Relaxed structures: Pm-3m ScAl3(110) on Pnma YScO3(001)

2 cells of ScAl3(110) on 1 of YScO3(001), with [1-10] along [100]; the film is strained by −0.9% and −3.3% in the plane and +1.5% along its normal. The learned potential PET-MAD placed the film on the substrate, for up to three pairs of terminations. DFT then relaxed up to 6 Å on each side of the interface, with the rest of the substrate held and the rest of the film rigid, and the same atoms of each slab alone.

The strained slab of Pm-3m ScAl3(110) alone (24 Al and 8 Sc atoms), relaxed in r2SCAN+rVV10:
32
Lattice="5.7148 0 0 0 7.8883 0 0 0 24" pbc="T T F"
Al 1.063 3.941 6.93
Sc 3.921 3.94 6.901
Al 1.063 7.885 6.93
Sc 3.921 7.884 6.901
Al 2.493 1.968 8.35
Al 5.348 1.968 8.35
Al 2.493 5.912 8.35
Al 5.348 5.912 8.35
Al 3.92 3.941 9.825
Al 3.92 7.885 9.825
Sc 1.063 3.94 9.881
Sc 1.063 7.884 9.881
Al 2.506 1.968 11.282
Al 5.335 1.968 11.283
Al 2.506 5.912 11.282
Al 5.335 5.912 11.283
Al 1.064 3.939 12.766
Sc 3.919 3.94 12.767
Al 1.064 7.884 12.766
Sc 3.919 7.884 12.767
Al 2.514 1.967 14.253
Al 5.327 1.967 14.254
Al 2.514 5.912 14.253
Al 5.327 5.912 14.254
Sc 1.062 3.94 15.647
Sc 1.062 7.884 15.647
Al 3.92 3.94 15.844
Al 3.92 7.885 15.844
Al 2.556 1.968 17.124
Al 5.282 1.97 17.122
Al 2.556 5.912 17.124
Al 5.282 5.914 17.122

The interface (24 Al, 42 O, 22 Sc and 14 Y atoms), relaxed in r2SCAN+rVV10:
102
Lattice="5.7148 0 0 0 7.8883 0 0 0 43.2" pbc="T T F"
O 2.092 0.181 6.578
O 2.09 3.762 6.574
O 0.326 5.915 6.844
Y 3.076 1.974 7.315
Y 2.609 5.918 7.346
Sc 0.224 3.983 7.359
Sc 0.224 7.848 7.364
O 5.346 1.972 7.611
O 4.062 4.486 8.431
O 4.067 7.343 8.434
O 1.082 4.363 9.122
O 1.086 7.458 9.121
O 2.532 1.971 9.389
Y 5.357 5.912 9.9
Sc 2.9 3.961 10.066
Sc 2.902 7.87 10.067
Y 0.382 1.973 10.177
O 3.196 5.916 10.768
O 4.611 0.572 11.106
O 4.612 3.376 11.106
O 1.756 0.532 11.739
O 1.756 3.413 11.739
O 0.326 5.916 12.062
Y 3.221 1.972 12.661
Sc 0 0 12.764
Sc 0 3.944 12.764
Y 2.494 5.916 12.866
O 5.389 1.972 13.466
O 3.959 4.476 13.789
O 3.959 7.357 13.789
O 1.102 4.476 14.447
O 1.102 7.357 14.447
O 2.531 1.972 14.77
Y 5.351 5.916 15.37
Sc 2.857 0 15.472
Sc 2.857 3.944 15.472
Y 0.364 1.972 15.575
O 3.183 5.916 16.174
O 4.613 0.532 16.498
O 4.613 3.413 16.498
O 1.756 0.532 17.155
O 1.756 3.413 17.155
O 0.326 5.916 17.479
Y 3.221 1.972 18.078
Sc 0 0 18.181
Sc 0 3.944 18.181
Y 2.494 5.916 18.283
O 5.389 1.972 18.883
O 3.959 4.476 19.206
O 3.959 7.357 19.206
O 1.166 4.49 19.83
O 1.166 7.342 19.83
O 2.544 1.972 20.243
Y 5.352 5.916 20.776
Sc 2.871 0.008 20.892
Sc 2.87 3.936 20.892
Y 0.358 1.973 20.997
O 3.153 5.916 21.614
O 4.805 0.238 21.655
O 4.804 3.706 21.655
O 1.786 0.5 22.681
O 1.784 3.439 22.678
O 0.348 5.916 23.066
Sc 5.586 0.028 23.466
Sc 5.585 3.916 23.466
Y 2.516 5.92 23.648
O 5.135 1.972 23.726
Y 2.936 1.972 23.953
O 3.793 4.245 24.496
O 3.795 7.589 24.498
Al 3.963 4.072 26.27
Al 3.963 7.762 26.272
Al 1.063 3.96 26.456
Al 1.063 7.873 26.457
Al 5.335 1.973 27.591
Al 5.348 5.916 27.718
Sc 2.521 1.972 27.827
Sc 2.498 5.916 27.937
Al 1.041 0.019 29.244
Al 1.042 3.925 29.245
Al 3.938 0.014 29.274
Al 3.938 3.931 29.274
Al 2.477 1.972 30.711
Sc 5.343 1.972 30.732
Al 2.477 5.916 30.74
Sc 5.343 5.916 30.727
Al 1.044 0.001 32.21
Al 3.921 -0.001 32.211
Al 1.044 3.945 32.21
Al 3.921 3.944 32.211
Sc 2.482 1.973 33.608
Sc 2.482 5.918 33.608
Al 5.341 1.974 33.689
Al 5.341 5.918 33.689
Al 1.063 0.002 35.162
Al 3.906 0.003 35.161
Al 1.063 3.946 35.162
Al 3.906 3.947 35.161
Al 2.486 1.974 36.584
Sc 5.34 1.975 36.63
Al 2.486 5.918 36.584
Sc 5.34 5.919 36.63

The strained slab of Pm-3m ScAl3(110) alone (24 Al and 8 Sc atoms), relaxed in r2SCAN+rVV10:
32
Lattice="5.7148 0 0 0 7.8883 0 0 0 24" pbc="T T F"
Al 0.998 3.943 6.887
Al 3.989 3.943 6.887
Al 0.998 7.886 6.887
Al 3.989 7.886 6.886
Al 5.351 1.97 8.164
Al 5.351 5.914 8.165
Sc 2.494 1.97 8.343
Sc 2.494 5.914 8.344
Al 1.038 3.942 9.738
Al 3.95 3.942 9.738
Al 1.038 7.886 9.738
Al 3.95 7.886 9.738
Al 2.494 1.97 11.205
Sc 5.352 1.97 11.239
Al 2.494 5.914 11.206
Sc 5.352 5.914 11.239
Al 1.056 3.942 12.705
Al 3.933 3.941 12.705
Al 1.056 7.886 12.705
Al 3.933 7.885 12.705
Sc 2.493 1.971 14.103
Sc 2.493 5.915 14.103
Al 5.353 1.971 14.184
Al 5.353 5.915 14.184
Al 3.918 0 15.656
Al 1.075 3.943 15.657
Al 3.918 3.944 15.656
Al 1.075 7.888 15.657
Al 2.497 1.971 17.079
Sc 5.352 1.972 17.125
Al 2.497 5.915 17.079
Sc 5.352 5.916 17.125
